Relaxed structures from a DFT study of Be on Ga's site at the extrinsic stacking fault on (111) in GaAs (F-43m)

They can include metastable forms, forms that only their symmetry keeps from distorting, and reference structures, such as a clean host or a free molecule. Many lattices were held, and may come from another functional. Learned potentials proposed many of the starting structures, and made any amorphous part.

A periodic cell with the fault and a point defect at one site (84 As, 1 Be and 83 Ga atoms, charge -1), relaxed in r2SCAN:
168
Lattice="12.0318 -6.9465 0 0 13.8931 0 0 0 22.9622" pbc="T T T"
As 0.001 0 2.272
As 6.017 -3.474 2.429
As 10.034 -3.481 2.425
As 4.001 -0.003 2.425
As 8.022 0 2.431
As 1.999 3.466 2.425
As 6.016 3.472 2.429
As 10.03 3.483 2.425
As 0 6.948 2.429
As 4.011 6.946 2.431
As 8.032 6.944 2.424
As 2.003 10.43 2.425
Ga 8.028 -4.635 3.239
Ga 6.008 -1.154 3.239
Ga 10.029 -1.167 3.239
Ga 1.957 -1.129 3.213
Ga 0.001 2.259 3.213
Ga 4.006 2.312 3.239
Ga 8.029 2.321 3.239
Ga 2.005 5.78 3.239
Ga 6.026 5.792 3.238
Ga 10.076 5.817 3.213
Ga 0.001 9.269 3.239
Ga 4.004 9.268 3.239
As 8.023 -4.632 5.702
As 1.998 -1.153 5.684
As 6.015 -1.157 5.701
As 10.027 -1.159 5.701
As 0.001 2.306 5.684
As 4.01 2.315 5.702
As 8.023 2.317 5.701
As 2.005 5.787 5.701
As 6.018 5.789 5.701
As 10.035 5.793 5.684
As 0 9.264 5.702
As 4.01 9.263 5.701
Ga 10.032 -5.792 6.524
Ga 4.002 -2.31 6.517
Ga 8.021 -2.317 6.526
Ga 2.002 1.155 6.524
Ga 6.016 1.159 6.526
Ga 10.029 1.158 6.526
Ga 0.001 4.62 6.516
Ga 4.012 4.63 6.526
Ga 8.031 4.637 6.517
Ga 2.005 8.104 6.526
Ga 6.017 8.106 6.526
Ga 0.001 11.583 6.524
As 10.027 -5.789 8.999
As 4.009 -2.314 8.995
As 8.021 -2.316 9.001
As 2.005 1.157 8.999
As 6.017 1.158 9.001
As 10.027 1.157 9.001
As 0 4.628 8.994
As 4.011 4.631 9.001
As 8.024 4.632 8.994
As 2.005 8.104 9.001
As 6.016 8.105 9.001
As 0.001 11.578 8.999
Ga 8.022 -4.632 9.823
Ga 2.005 -1.158 9.824
Ga 6.014 -1.159 9.822
Ga 10.028 -1.16 9.822
Ga 0 2.314 9.824
Ga 4.01 2.315 9.824
Ga 8.022 2.317 9.823
Ga 2.004 5.787 9.822
Ga 6.018 5.788 9.822
Ga 10.027 5.789 9.824
Ga 0 9.263 9.824
Ga 4.01 9.264 9.822
As 8.023 -4.632 12.279
As 2.006 -1.158 12.279
As 6.015 -1.159 12.279
As 10.028 -1.158 12.278
As 0.001 2.315 12.279
As 4.01 2.315 12.279
As 8.022 2.317 12.279
As 2.005 5.788 12.278
As 6.018 5.788 12.278
As 10.027 5.789 12.279
As 0.001 9.263 12.279
As 4.011 9.263 12.278
Ga 6.018 -3.475 13.11
Ga 10.027 -3.474 13.11
Ga 0 0 13.109
Ga 4.01 -0.001 13.11
Ga 8.021 0 13.105
Ga 2.005 3.472 13.11
Ga 6.015 3.472 13.11
Ga 10.027 3.474 13.11
Ga 0 6.948 13.11
Ga 4.011 6.946 13.105
Ga 8.022 6.946 13.11
Ga 2.006 10.42 13.11
As 6.021 -3.476 15.58
As 10.029 -3.474 15.579
As 0.001 0 15.577
As 4.01 -0.001 15.579
As 8.022 0 15.575
As 2.004 3.472 15.579
As 6.012 3.47 15.58
As 10.027 3.475 15.58
As 4.011 6.946 15.574
As 8.024 6.945 15.579
As 0.001 6.952 15.58
As 2.006 10.422 15.579
Ga 8.028 -4.634 16.414
Ga 2.004 -1.156 16.412
Ga 6.017 -1.158 16.403
Ga 10.028 -1.157 16.403
Ga 0.001 2.313 16.413
Ga 4.006 2.312 16.414
Ga 8.022 2.316 16.403
Ga 2.006 5.789 16.403
Ga 6.017 5.788 16.403
Ga 10.03 5.79 16.413
Ga 0.001 9.269 16.414
Ga 4.012 9.262 16.403
As 8.036 -4.64 18.868
As 1.998 -1.153 18.862
As 6.015 -1.159 18.855
As 10.028 -1.158 18.855
As 0.001 2.306 18.862
As 3.997 2.307 18.868
As 8.022 2.316 18.855
As 2.005 5.788 18.855
As 6.017 5.788 18.855
As 10.035 5.793 18.862
As 0.001 9.279 18.868
As 4.011 9.263 18.855
Ga 10.038 -5.795 19.735
Ga 4.003 -2.311 19.676
Ga 8.021 -2.319 19.674
Ga 1.995 1.151 19.735
Ga 6.014 1.16 19.675
Ga 10.031 1.159 19.675
Ga 0.001 4.621 19.676
Ga 4.012 4.627 19.674
Ga 8.03 4.636 19.676
Ga 2.002 8.106 19.674
Ga 6.02 8.107 19.674
Ga 0.001 11.59 19.735
As 4.002 -2.311 22.129
As 8.035 -2.327 22.128
As 6 1.151 22.128
As 10.03 1.175 22.128
As 0.001 4.621 22.129
As 3.998 4.62 22.128
As 8.03 4.636 22.129
As 2.003 8.121 22.128
As 6.033 8.098 22.128
As 10.158 -5.864 22.178
As 1.876 1.082 22.178
As 0 11.728 22.178
Ga 6.012 -3.471 22.93
Ga 10.036 -3.534 22.922
Be 0.002 -0.001 22.938
Ga 3.954 0.022 22.922
Ga 8.022 0 22.934
Ga 1.997 3.412 22.922
Ga 6.021 3.475 22.93
Ga 10.075 3.512 22.922
Ga 0.001 6.941 22.93
Ga 4.012 6.946 22.933
Ga 8.08 6.969 22.921
Ga 1.958 10.458 22.922
